Relaxed surfaces of La2NiTiO6 (P21/c)

Miller indices refer to the conventional cell with roughly a = 5.5 Å, b = 5.6 Å, c = 9.6 Å, beta = 125.3°. A slab's termination, or an adsorbate's site, needn't be the most stable one. Unless it was free, the lattice is the bulk crystal's, which may come from another functional.

A (010) slab with H added as an adsorbate (1 H, 16 La, 8 Ni, 48 O and 8 Ti atoms, net moment 1 μB), relaxed in r2SCAN+U with the first 24 atoms held:
81
Lattice="3.2104 9.0651 0 -9.6221 0 0 0 0 26.4798" pbc="T T F"
O -5.527 0.836 6.867
O -2.025 3.063 6.851
O 0.891 5.365 6.869
O -5.227 7.594 6.853
La -3.238 1.301 7.632
La -6.442 5.83 7.633
O -1.775 6.016 7.65
O -8.194 1.487 7.65
Ni -3.069 4.45 7.845
Ni -6.275 8.982 7.847
Ti -6.418 2.08 7.907
O -4.708 3.172 7.903
La -0.043 3.384 7.91
Ti 0 6.609 7.907
O 1.712 7.699 7.906
La -3.245 7.919 7.91
O -7.11 3.728 8.82
O -0.697 8.26 8.816
O -1.16 1.197 8.996
O -4.365 5.73 8.998
O -6.068 1.205 9.472
O -2.302 3.76 9.535
O 0.346 5.736 9.473
O -5.508 8.294 9.537
La -4.875 3.504 10.347
La 1.559 8.035 10.348
O 0.179 3.053 10.5
Ni 1.591 4.516 10.543
O -3.031 7.592 10.501
Ni -1.617 9.052 10.543
O -3.416 1.506 10.597
Ti -1.58 2.3 10.586
O -6.62 6.031 10.602
Ti -4.797 6.829 10.587
La -8.056 1.12 10.899
La -1.653 5.658 10.87
O -6.85 3.337 11.744
O -4.165 5.372 11.73
O -0.971 0.837 11.756
O -0.411 7.907 11.769
O -5.766 0.817 12.241
O -2.004 3.367 12.212
O 0.651 5.371 12.25
O -5.233 7.902 12.215
La -3.263 1.134 13.069
La -6.455 5.637 13.108
O -1.811 6.047 13.347
O -8.251 1.501 13.418
Ti -6.391 2.312 13.4
O -4.639 3.069 13.438
Ni -3.234 4.536 13.408
Ti -0.005 6.846 13.388
Ni 3.188 9.051 13.449
O 1.789 7.579 13.491
La -0.02 3.548 13.648
La -3.25 8.036 13.639
O -7.112 3.733 14.406
O -0.687 8.331 14.442
O -4.459 5.768 14.497
O -1.279 1.146 14.632
O -5.968 1.219 14.999
O 0.403 5.753 14.979
O -2.357 3.707 15.091
O -5.529 8.283 15.225
Ti -1.739 2.205 16.017
La 1.578 7.803 16.033
La -4.986 3.465 16.116
Ti -4.78 6.632 16.085
O -3.063 7.703 16.069
Ni -1.463 9.035 16.14
O -0.055 3.19 16.177
La -8.06 1.395 16.256
Ni 1.587 4.531 16.291
O -6.528 5.987 16.341
O -3.44 1.6 16.471
La -1.572 5.848 16.451
O -3.874 5.377 17.121
O -0.411 7.666 17.134
O -6.879 3.002 17.194
O -0.803 0.796 17.341
H -1.161 0.819 18.233

A (010) slab with H added as an adsorbate (1 H, 16 La, 8 Ni, 48 O and 8 Ti atoms, net moment 1 μB), relaxed in r2SCAN+U with the first 24 atoms held:
81
Lattice="3.2104 9.0651 0 -9.6221 0 0 0 0 26.4798" pbc="T T F"
O -5.527 0.836 6.867
O -2.025 3.063 6.851
O 0.891 5.365 6.869
O -5.227 7.594 6.853
La -3.238 1.301 7.632
La -6.442 5.83 7.633
O -1.775 6.016 7.65
O -8.194 1.487 7.65
Ni -3.069 4.45 7.845
Ni -6.275 8.982 7.847
Ti -6.418 2.08 7.907
O -4.708 3.172 7.903
La -0.043 3.384 7.91
Ti 0 6.609 7.907
O 1.712 7.699 7.906
La -3.245 7.919 7.91
O -7.11 3.728 8.82
O -0.697 8.26 8.816
O -1.16 1.197 8.996
O -4.365 5.73 8.998
O -6.068 1.205 9.472
O -2.302 3.76 9.535
O 0.346 5.736 9.473
O -5.508 8.294 9.537
La -4.861 3.496 10.351
La 1.55 8.039 10.353
O 0.179 3.051 10.491
Ni 1.587 4.514 10.546
O -3.03 7.592 10.51
O -3.406 1.496 10.612
Ti -1.589 2.292 10.582
O -6.628 6.035 10.602
Ti -4.798 6.827 10.586
Ni -1.611 9.056 10.553
La -8.069 1.121 10.887
La -1.652 5.652 10.87
O -4.173 5.369 11.729
O -0.952 0.846 11.75
O -6.84 3.36 11.769
O -0.422 7.893 11.772
O -5.776 0.838 12.234
O -2.017 3.368 12.197
O 0.627 5.343 12.246
O -5.228 7.9 12.204
La -6.464 5.641 13.099
La -3.189 1.139 13.152
O -8.22 1.495 13.42
Ti -6.378 2.298 13.372
Ni -3.221 4.528 13.414
O -1.815 6.05 13.369
Ti 0.011 6.817 13.366
O 1.783 7.572 13.431
Ni 3.193 9.05 13.444
O -4.632 3.065 13.453
La -3.249 8.033 13.61
La -0.094 3.486 13.671
O -7.12 3.742 14.454
O -4.466 5.751 14.503
O -0.666 8.294 14.456
O -1.23 1.121 14.611
O -5.934 1.202 14.965
O 0.446 5.728 14.975
O -2.327 3.775 15.099
O -5.524 8.251 15.167
La 1.543 7.905 15.991
La -4.856 3.403 16.066
Ni -7.89 4.443 16.148
Ti -4.821 6.621 16.066
O -3.107 7.727 16.058
Ni -1.452 8.999 16.15
La -8.006 1.314 16.212
Ti -1.66 2.192 16.191
O 0.088 3.19 16.163
La -1.644 5.85 16.319
O -6.592 6.005 16.31
O -3.419 1.511 16.461
O -6.833 3.032 17.12
O -3.917 5.383 17.116
O -0.401 7.595 17.127
O -0.611 0.676 17.388
H -0.824 0.735 18.322

A (010) slab with H added as an adsorbate (1 H, 16 La, 8 Ni, 48 O and 8 Ti atoms, net moment 1 μB), relaxed in r2SCAN+U with the first 24 atoms held:
81
Lattice="3.2104 9.0651 0 -9.6221 0 0 0 0 26.4798" pbc="T T F"
O -5.527 0.836 6.867
O -2.025 3.063 6.851
O 0.891 5.365 6.869
O -5.227 7.594 6.853
La -3.238 1.301 7.632
La -6.442 5.83 7.633
O -1.775 6.016 7.65
O -8.194 1.487 7.65
Ni -3.069 4.45 7.845
Ni -6.275 8.982 7.847
Ti -6.418 2.08 7.907
O -4.708 3.172 7.903
La -0.043 3.384 7.91
Ti 0 6.609 7.907
O 1.712 7.699 7.906
La -3.245 7.919 7.91
O -7.11 3.728 8.82
O -0.697 8.26 8.816
O -1.16 1.197 8.996
O -4.365 5.73 8.998
O -6.068 1.205 9.472
O -2.302 3.76 9.535
O 0.346 5.736 9.473
O -5.508 8.294 9.537
La -4.877 3.501 10.356
La 1.556 8.033 10.357
O 0.166 3.066 10.515
O -3.026 7.583 10.54
Ni -1.611 9.053 10.547
O -3.423 1.503 10.594
Ti -1.601 2.288 10.582
Ni 1.593 4.519 10.558
O -6.62 6.027 10.604
Ti -4.806 6.823 10.579
La -8.073 1.142 10.866
La -1.639 5.641 10.889
O -0.983 0.84 11.745
O -6.828 3.366 11.785
O -4.178 5.375 11.758
O -0.414 7.895 11.78
O -5.768 0.846 12.235
O -2.045 3.37 12.192
O 0.65 5.36 12.247
O -5.249 7.904 12.181
La -3.25 1.158 13.12
La -6.439 5.632 13.133
O -8.259 1.517 13.315
Ti -6.432 2.265 13.429
Ni -3.247 4.53 13.434
O -1.788 6.025 13.403
Ti 0.042 6.849 13.392
O -4.676 3.066 13.537
O 1.817 7.567 13.498
La -3.273 8.007 13.523
Ni -6.412 9.042 13.451
La -0.057 3.487 13.61
O -1.263 1.158 14.543
O -7.165 3.736 14.461
O -0.627 8.324 14.458
O -4.417 5.832 14.557
O -6.04 1.097 14.969
O -2.314 3.659 15.035
O 0.465 5.736 14.986
O -5.29 8.285 15.093
Ni -1.849 8.691 16.042
Ti -1.569 2.081 16.118
La -4.814 3.351 16.116
La 1.32 7.99 16.127
O 0.01 3.287 16.197
Ni -7.897 4.471 16.151
Ti -4.924 6.687 16.157
La -1.602 5.602 16.251
O -6.643 6.113 16.351
La -8.028 1.277 16.468
O -3.284 1.647 16.549
O -0.683 0.774 17.107
O -6.836 3.119 17.134
O -3.887 5.425 17.072
O -0.681 7.468 17.085
O -3.759 8.156 17.188
H -3.376 7.798 17.997

A (010) slab with H added as an adsorbate (1 H, 16 La, 8 Ni, 48 O and 8 Ti atoms, net moment 1 μB), relaxed in r2SCAN+U with the first 24 atoms held:
81
Lattice="3.2104 9.0651 0 -9.6221 0 0 0 0 26.4798" pbc="T T F"
O -5.527 0.836 6.867
O -2.025 3.063 6.851
O 0.891 5.365 6.869
O -5.227 7.594 6.853
La -3.238 1.301 7.632
La -6.442 5.83 7.633
O -1.775 6.016 7.65
O -8.194 1.487 7.65
Ni -3.069 4.45 7.845
Ni -6.275 8.982 7.847
Ti -6.418 2.08 7.907
O -4.708 3.172 7.903
La -0.043 3.384 7.91
Ti 0 6.609 7.907
O 1.712 7.699 7.906
La -3.245 7.919 7.91
O -7.11 3.728 8.82
O -0.697 8.26 8.816
O -1.16 1.197 8.996
O -4.365 5.73 8.998
O -6.068 1.205 9.472
O -2.302 3.76 9.535
O 0.346 5.736 9.473
O -5.508 8.294 9.537
La 1.556 8.038 10.338
La -4.873 3.496 10.354
O 0.182 3.042 10.504
Ni 1.587 4.515 10.532
O -3.033 7.583 10.502
Ni -1.618 9.039 10.548
O -3.41 1.487 10.594
Ti -1.578 2.288 10.577
O -6.629 6.042 10.586
Ti -4.802 6.83 10.578
La -8.028 1.13 10.939
La -1.656 5.651 10.873
O -0.957 0.832 11.744
O -6.852 3.397 11.75
O -4.173 5.367 11.739
O -0.419 7.862 11.775
O -2.011 3.368 12.2
O -5.232 7.893 12.216
O -5.731 0.754 12.276
O 0.628 5.346 12.259
La -3.254 1.089 13.069
La -6.481 5.603 13.075
Ti -6.412 2.274 13.405
Ni -3.225 4.514 13.401
O -1.831 6.021 13.402
Ti 0.006 6.82 13.388
Ni 3.167 9.022 13.436
O -8.277 1.466 13.504
O -4.57 3.026 13.45
O 1.765 7.562 13.478
La -0.074 3.494 13.631
La -3.267 8.01 13.64
O -1.274 1.184 14.54
O -7.107 3.765 14.548
O -4.519 5.683 14.537
O -0.703 8.272 14.469
O 0.415 5.711 15.003
O -5.962 1.16 15.148
O -2.346 3.699 15.188
O -5.561 8.224 15.179
La -4.78 3.331 15.904
Ti -1.614 2.063 16.101
O 0.089 3.165 16.097
Ni -7.958 4.521 16.131
Ti -4.857 6.558 16.108
O -3.169 7.648 16.107
La 1.515 7.917 16.081
La -8.121 1.217 16.176
Ni -1.497 8.96 16.166
La -1.67 5.818 16.342
O -3.371 1.462 16.391
O -6.651 6.047 16.433
O -0.704 0.813 17.126
O -3.981 5.288 17.12
O -0.463 7.56 17.161
O -6.897 3.172 17.326
H -6.842 3.517 18.222

A (010) slab with H added as an adsorbate (1 H, 16 La, 8 Ni, 48 O and 8 Ti atoms, net moment 1 μB), relaxed in r2SCAN+U with the first 24 atoms held:
81
Lattice="3.2104 9.0651 0 -9.6221 0 0 0 0 26.4798" pbc="T T F"
O -5.527 0.836 6.867
O -2.025 3.063 6.851
O 0.891 5.365 6.869
O -5.227 7.594 6.853
La -3.238 1.301 7.632
La -6.442 5.83 7.633
O -1.775 6.016 7.65
O -8.194 1.487 7.65
Ni -3.069 4.45 7.845
Ni -6.275 8.982 7.847
Ti -6.418 2.08 7.907
O -4.708 3.172 7.903
La -0.043 3.384 7.91
Ti 0 6.609 7.907
O 1.712 7.699 7.906
La -3.245 7.919 7.91
O -7.11 3.728 8.82
O -0.697 8.26 8.816
O -1.16 1.197 8.996
O -4.365 5.73 8.998
O -6.068 1.205 9.472
O -2.302 3.76 9.535
O 0.346 5.736 9.473
O -5.508 8.294 9.537
La 1.551 8.032 10.346
La -4.869 3.503 10.351
O 0.182 3.052 10.502
Ni 1.589 4.518 10.55
O -3.037 7.593 10.508
Ni -1.619 9.052 10.549
O -3.416 1.504 10.594
Ti -1.582 2.296 10.58
O -6.622 6.028 10.601
Ti -4.801 6.823 10.588
La -8.06 1.113 10.895
La -1.649 5.665 10.867
O -0.956 0.832 11.734
O -4.174 5.367 11.737
O -6.848 3.352 11.783
O -0.414 7.9 11.759
O -2.014 3.367 12.204
O 0.659 5.374 12.249
O -5.239 7.898 12.214
O -5.782 0.816 12.253
La -3.244 1.113 13.076
La -6.483 5.652 13.12
O -1.819 6.035 13.33
O -8.241 1.513 13.441
Ti -6.407 2.31 13.402
Ni -3.221 4.531 13.41
Ti -0.004 6.844 13.402
Ni 3.181 9.052 13.433
O -4.611 3.04 13.453
O 1.771 7.598 13.501
La -0.072 3.547 13.645
La -3.251 8.012 13.632
O -0.732 8.315 14.423
O -1.261 1.228 14.508
O -7.027 3.729 14.484
O -4.484 5.726 14.517
O -5.981 1.222 15.037
O 0.389 5.755 14.965
O -2.354 3.75 15.166
O -5.502 8.282 15.168
La -4.797 3.435 15.962
Ti -1.631 2.089 16.076
O 0.038 3.192 16.091
Ti -4.796 6.615 16.097
O -3.096 7.673 16.081
La 1.559 7.883 16.108
Ni -1.49 9.004 16.127
La -8.135 1.31 16.18
Ni 1.572 4.618 16.235
O -3.412 1.532 16.347
O -6.563 6.053 16.371
La -1.576 5.806 16.46
O -0.719 0.833 17.095
O -3.922 5.34 17.127
O -0.453 7.652 17.136
O -6.862 3.12 17.362
H -6.894 3.445 18.266

A (010) slab (16 La, 8 Ni, 48 O and 8 Ti atoms), relaxed in r2SCAN+U with the first 24 atoms held:
80
Lattice="3.2104 9.0651 0 -9.6221 0 0 0 0 26.4798" pbc="T T F"
O -5.527 0.836 6.867
O -2.025 3.063 6.851
O 0.891 5.365 6.869
O -5.227 7.594 6.853
La -3.238 1.301 7.632
La -6.442 5.83 7.633
O -1.775 6.016 7.65
O -8.194 1.487 7.65
Ni -3.069 4.45 7.845
Ni -6.275 8.982 7.847
Ti -6.418 2.08 7.907
O -4.708 3.172 7.903
La -0.043 3.384 7.91
Ti 0 6.609 7.907
O 1.712 7.699 7.906
La -3.245 7.919 7.91
O -7.11 3.728 8.82
O -0.697 8.26 8.816
O -1.16 1.197 8.996
O -4.365 5.73 8.998
O -6.068 1.205 9.472
O -2.302 3.76 9.535
O 0.346 5.736 9.473
O -5.508 8.294 9.537
La -4.866 3.503 10.35
La 1.549 8.034 10.351
O 0.176 3.057 10.507
Ni 1.59 4.518 10.546
O -3.031 7.592 10.507
Ni -1.615 9.05 10.546
O -3.415 1.497 10.598
Ti -1.588 2.293 10.583
O -6.621 6.029 10.598
Ti -4.795 6.825 10.584
La -8.066 1.121 10.882
La -1.65 5.657 10.882
O -0.958 0.836 11.735
O -4.164 5.368 11.736
O -6.838 3.359 11.774
O -0.423 7.891 11.771
O -5.768 0.834 12.244
O -2.027 3.36 12.206
O 0.648 5.366 12.243
O -5.234 7.892 12.207
La -3.255 1.124 13.098
La -6.462 5.659 13.099
O -8.225 1.496 13.383
Ti -6.4 2.295 13.393
Ni -3.22 4.517 13.433
O -1.809 6.03 13.382
Ti 0.015 6.825 13.396
Ni 3.195 9.05 13.432
O -4.634 3.056 13.471
O 1.781 7.591 13.469
La -0.059 3.503 13.629
La -3.264 8.037 13.63
O -7.108 3.758 14.447
O -0.693 8.292 14.444
O -1.257 1.204 14.508
O -4.466 5.733 14.508
O -5.967 1.192 14.981
O 0.449 5.728 14.98
O -2.301 3.729 15.158
O -5.507 8.258 15.16
Ti -1.605 2.079 16.074
O 0.103 3.173 16.076
La -4.851 3.385 16.068
Ni -7.88 4.451 16.134
Ti -4.811 6.61 16.073
O -3.102 7.7 16.074
La 1.566 7.919 16.067
Ni -1.463 8.983 16.132
La -8.046 1.3 16.339
O -3.381 1.489 16.331
La -1.63 5.829 16.348
O -6.588 6.021 16.334
O -0.715 0.837 17.112
O -6.834 3.061 17.126
O -3.92 5.368 17.113
O -0.417 7.593 17.124
